Relaxed structures from a DFT study of Al on Hf's site next to a vacancy of O in HfZrO4 (Pc)

They can include metastable forms and reference structures, such as a clean host or a free molecule. Learned potentials proposed many of the starting structures, and made any amorphous part.

A periodic cell (AlHf51O207Zr52, charge -1), relaxed in r2SCAN:
311
Lattice="-5.2655 -15.1533 0 0.046 5.0511 -15.2341 15.7811 0 5.078" pbc="T T T"
O -3.801 -10.292 -13.963
O -1.158 -4.864 -13.967
O 1.472 -0.192 -13.964
O -1.16 0.184 -13.962
O 0.724 -7.935 -13.417
O -1.906 -7.218 -13.412
O 0.733 -2.893 -13.417
O -1.904 -2.169 -13.413
O 0.727 2.166 -13.413
O 3.362 2.883 -13.412
Zr 2.528 -8.92 -12.757
Zr -2.753 -8.919 -12.69
Zr -0.111 -6.233 -12.694
Zr -2.753 -3.864 -12.679
Zr 2.523 -3.884 -12.699
Zr -0.117 -1.194 -12.686
Zr 5.155 -1.172 -12.686
Zr 2.513 1.184 -12.687
Zr 5.156 3.876 -12.699
O 3.915 -9.89 -11.503
O -4.009 -10.293 -11.411
O 1.278 -10.289 -11.432
O -1.368 -9.913 -11.417
O 1.258 -5.238 -11.416
O 6.532 -5.228 -11.404
O -1.375 -4.864 -11.413
O 3.891 -4.857 -11.402
O 1.254 -0.19 -11.409
O 6.527 -0.174 -11.414
O 3.889 0.191 -11.41
O 9.156 0.204 -11.414
O -3.322 -7.915 -10.86
O 1.957 -7.917 -10.882
O 7.212 -7.902 -10.871
O -0.684 -7.243 -10.864
O 1.945 -2.859 -10.867
O 7.21 -2.848 -10.861
O -0.692 -2.192 -10.864
O 4.581 -2.184 -10.861
O 9.845 -2.183 -10.868
O 1.944 2.19 -10.86
O 7.212 2.201 -10.865
O 12.486 2.186 -10.857
O 4.584 2.863 -10.864
O 9.854 2.884 -10.893
O 4.594 -7.231 -10.842
Hf -2.424 -11.278 -10.156
Hf 0.221 -8.93 -10.169
Hf 5.484 -8.933 -10.175
Hf -2.427 -6.227 -10.156
Hf 2.84 -6.234 -10.159
Hf 0.205 -3.874 -10.155
Hf 10.739 -3.868 -10.151
Hf 2.835 -1.175 -10.152
Hf 8.104 -1.159 -10.159
Hf 5.474 1.177 -10.152
Hf 10.726 1.205 -10.165
Hf 8.129 3.888 -10.198
Hf 13.367 3.881 -10.162
Hf 10.734 -8.926 -10.149
Hf 8.108 -6.22 -10.15
Hf 5.467 -3.874 -10.15
Hf 13.371 -1.173 -10.15
Hf 0.195 1.164 -10.142
O -3.811 -10.297 -8.889
O 1.458 -10.296 -8.904
O 6.718 -10.291 -8.897
O -1.175 -9.913 -8.895
O 4.084 -9.909 -8.925
O 9.349 -9.914 -8.882
O 1.453 -5.24 -8.891
O 6.721 -5.238 -8.885
O 11.987 -5.235 -8.883
O -1.181 -4.865 -8.892
O 4.088 -4.864 -8.881
O 9.355 -4.859 -8.884
O 1.455 -0.191 -8.882
O 6.724 -0.183 -8.887
O 11.985 -0.186 -8.888
O 4.089 0.19 -8.887
O 9.351 0.201 -8.883
O 8.61 2.888 -8.36
O 0.714 -7.935 -8.346
O 5.979 -7.942 -8.342
O 11.243 -7.934 -8.331
O -1.92 -7.221 -8.335
O 3.34 -7.22 -8.331
O 8.609 -7.219 -8.334
O 0.707 -2.882 -8.335
O 5.975 -2.881 -8.337
O 11.247 -2.877 -8.339
O 3.343 -2.169 -8.337
O 8.611 -2.164 -8.347
O 0.71 2.166 -8.331
O 5.979 2.165 -8.33
O 11.243 2.172 -8.342
O 3.345 2.883 -8.336
O 13.876 2.881 -8.34
Zr -0.129 -11.282 -7.618
Zr 5.124 -11.286 -7.622
Zr -2.766 -8.924 -7.618
Zr 2.495 -8.929 -7.621
Zr 7.762 -8.923 -7.607
Zr -0.137 -6.234 -7.616
Zr 5.13 -6.245 -7.612
Zr 10.396 -6.23 -7.605
Zr 2.496 -3.87 -7.615
Zr 7.764 -3.865 -7.614
Zr -0.158 -1.188 -7.603
Zr 5.131 -1.179 -7.609
Zr 10.395 -1.178 -7.618
Zr 2.493 1.184 -7.611
Zr 7.768 1.192 -7.605
Zr 13.028 1.182 -7.614
Zr 15.655 3.863 -7.605
O -4.024 -10.291 -6.332
O 1.24 -10.291 -6.34
O 6.5 -10.3 -6.334
O -1.391 -9.913 -6.338
O 3.873 -9.92 -6.338
O 9.131 -9.926 -6.326
O 1.234 -5.239 -6.336
O 6.5 -5.241 -6.336
O 11.766 -5.235 -6.326
O -1.405 -4.853 -6.333
O 3.865 -4.869 -6.331
O 9.126 -4.87 -6.333
O 1.209 -0.178 -6.329
O 6.498 -0.18 -6.335
O 11.769 -0.194 -6.324
O 3.859 0.183 -6.333
O 9.138 0.185 -6.308
O 14.402 0.188 -6.33
O -3.34 -12.962 -5.78
O -0.705 -12.295 -5.784
O -3.337 -7.903 -5.793
O 1.924 -7.913 -5.795
O 7.188 -7.92 -5.786
O 9.823 -7.254 -5.789
O -0.704 -7.237 -5.783
O 4.561 -7.25 -5.78
O 1.918 -2.857 -5.79
O 7.175 -2.852 -5.805
O 12.461 -2.858 -5.774
O -0.719 -2.191 -5.769
O 4.55 -2.195 -5.787
O 9.821 -2.2 -5.816
O 7.191 2.194 -5.779
O 12.454 2.187 -5.8
O 9.82 2.842 -5.808
O 15.089 2.854 -5.774
Hf -2.443 -11.275 -5.078
Hf 2.836 -11.291 -5.056
Hf 8.073 -11.291 -5.058
Hf 0.192 -8.93 -5.077
Hf 5.452 -8.945 -5.063
Hf 10.716 -8.937 -5.073
Hf -2.445 -6.218 -5.078
Hf 2.818 -6.236 -5.075
Hf 8.085 -6.234 -5.074
Hf 0.18 -3.875 -5.078
Hf 5.444 -3.884 -5.081
Hf 10.711 -3.862 -5.055
Hf 2.812 -1.175 -5.077
Hf 8.087 -1.196 -5.071
Hf 13.345 -1.159 -5.057
Hf 0.18 1.181 -5.066
Hf 5.457 1.177 -5.063
Hf 10.722 1.165 -5.065
O -3.825 -10.284 -3.808
O 1.438 -10.294 -3.817
O 6.706 -10.286 -3.802
O -1.195 -9.913 -3.814
O 4.077 -9.928 -3.79
O 9.337 -9.924 -3.805
O 11.969 -5.259 -3.808
O 1.433 -5.246 -3.81
O 6.697 -5.246 -3.816
O -1.199 -4.858 -3.806
O 4.062 -4.869 -3.81
O 9.336 -4.9 -3.815
O 1.437 -0.188 -3.805
O 6.7 -0.215 -3.813
O 11.973 -0.184 -3.777
O 4.063 0.184 -3.812
O 14.604 0.186 -3.796
O 9.336 0.223 -3.733
O -4.569 -12.982 -3.258
O -1.946 -12.265 -3.258
O 0.703 -7.946 -3.253
O 5.963 -7.935 -3.255
O 11.224 -7.944 -3.255
O -1.934 -7.214 -3.26
O 3.325 -7.233 -3.259
O 8.595 -7.233 -3.255
O 0.694 -2.888 -3.256
O 5.945 -2.895 -3.266
O 11.202 -2.91 -3.251
O 3.319 -2.172 -3.262
O 8.6 -2.231 -3.336
O 13.86 -2.175 -3.266
O 11.243 2.205 -3.317
O 0.674 -13.011 -3.238
O 3.325 -12.272 -3.246
O 8.578 -12.274 -3.228
Zr 12.988 -3.861 -2.552
Zr -2.781 -13.967 -2.534
Zr -0.14 -11.297 -2.542
Zr 5.103 -11.347 -2.477
Zr 10.372 -11.292 -2.53
Zr -2.775 -8.918 -2.534
Zr 2.494 -8.947 -2.523
Zr 7.744 -8.928 -2.529
Zr -0.147 -6.243 -2.534
Zr 5.111 -6.242 -2.538
Zr 10.382 -6.238 -2.532
Zr 2.48 -3.876 -2.535
Zr 7.745 -3.869 -2.548
Zr -0.141 -1.18 -2.53
Zr 5.108 -1.189 -2.543
Zr 7.782 1.114 -2.52
Zr 12.93 1.205 -2.463
Zr 10.348 -1.154 -2.444
O 1.236 -10.318 -1.26
O -1.402 -9.914 -1.257
O 6.483 -5.257 -1.255
O 1.225 -5.246 -1.253
O -1.405 -4.866 -1.254
O 3.855 -4.872 -1.254
O 9.122 -4.855 -1.258
O 1.225 -0.186 -1.251
O 6.462 -0.193 -1.256
O 3.847 0.184 -1.258
O 6.487 -10.289 -1.24
O 3.863 -9.977 -1.23
O 9.128 -9.91 -1.249
O 11.754 -5.22 -1.249
O 11.476 0.043 -1.202
O 14.308 0.159 -1.24
O 12.396 -2.78 -0.765
O -3.352 -12.959 -0.705
O 1.937 -13.02 -0.67
O 4.562 -12.474 -0.699
O -0.718 -12.292 -0.707
O 9.805 -12.3 -0.704
O 1.921 -7.926 -0.707
O 7.183 -7.909 -0.699
O 4.537 -7.264 -0.719
O -0.714 -7.25 -0.706
O 9.814 -7.233 -0.698
O 1.908 -2.863 -0.709
O 7.166 -2.868 -0.735
O -0.719 -2.193 -0.711
O 4.535 -2.198 -0.711
O 9.78 -2.17 -0.681
O 7.156 -12.935 -0.639
Hf 8.049 -1.133 -0.089
Hf 0.163 -13.981 -0.005
Hf 2.849 -11.352 0.016
Hf -2.455 -11.272 0.005
Hf 8.067 -11.269 0.016
Hf 0.188 -8.947 -0.004
Hf 5.445 -8.93 0.014
Hf 10.707 -8.923 0.002
Hf 2.808 -6.234 0.006
Hf 8.068 -6.216 0.001
Hf 0.173 -3.881 0.004
Hf 5.445 -3.878 -0.005
Hf 10.696 -3.858 -0.004
Hf 2.803 -1.178 0.004
Hf 13.308 -1.166 0.042
Al 5.588 -13.835 0.139
O 9.388 0.28 1.016
O 11.968 -0.126 1.247
O -1.217 -14.965 1.266
O 1.438 -10.305 1.257
O 6.703 -10.274 1.283
O 4.079 -9.924 1.279
O 9.333 -9.894 1.28
O 6.699 -5.221 1.268
O 11.952 -5.219 1.265
O 4.059 -4.866 1.268
O 9.325 -4.834 1.268
O 6.68 -0.183 1.253
O 14.596 0.198 1.281
O 5.948 -12.972 1.799
O 8.591 -12.247 1.838
O 5.956 -7.921 1.821
O 11.221 -7.921 1.818
O 3.322 -7.225 1.818
O 8.583 -7.199 1.824
O 5.952 -2.877 1.813
O 11.239 -2.84 1.787
O 13.847 -2.156 1.819
O 8.592 -2.105 1.828
O 3.314 -12.239 1.865
Zr 10.361 -1.1 2.415
Zr 7.739 -13.957 2.537
Zr 10.372 -11.275 2.548
Zr 10.367 -6.221 2.54
Zr 7.75 -3.82 2.534
Zr 5.124 -11.293 2.555
Zr 7.743 -8.903 2.551
Zr 12.995 -3.864 2.551
O 11.747 -10.283 3.827
O 9.116 -9.905 3.83
O 11.738 -5.226 3.818
O 11.749 -0.192 3.795
O 14.38 0.194 3.827
O 9.802 -12.286 4.379
O 12.43 -7.904 4.368
